Relaxed crystal structures

Ca3GeTe4 (R3m), relaxed in rev-vdW-DF2:
{"group": "R3m", "cell": {"a": 8.869, "c": 11.011}, "sites": [["Ge", "3a", 0, 0, 0.033], ["Ca", "9b", 0.4996, 0.5004, -0.004], ["Te", "3a", 0, 0, 0.4968], ["Te", "9b", 0.5044, 0.4956, 0.4933]]}
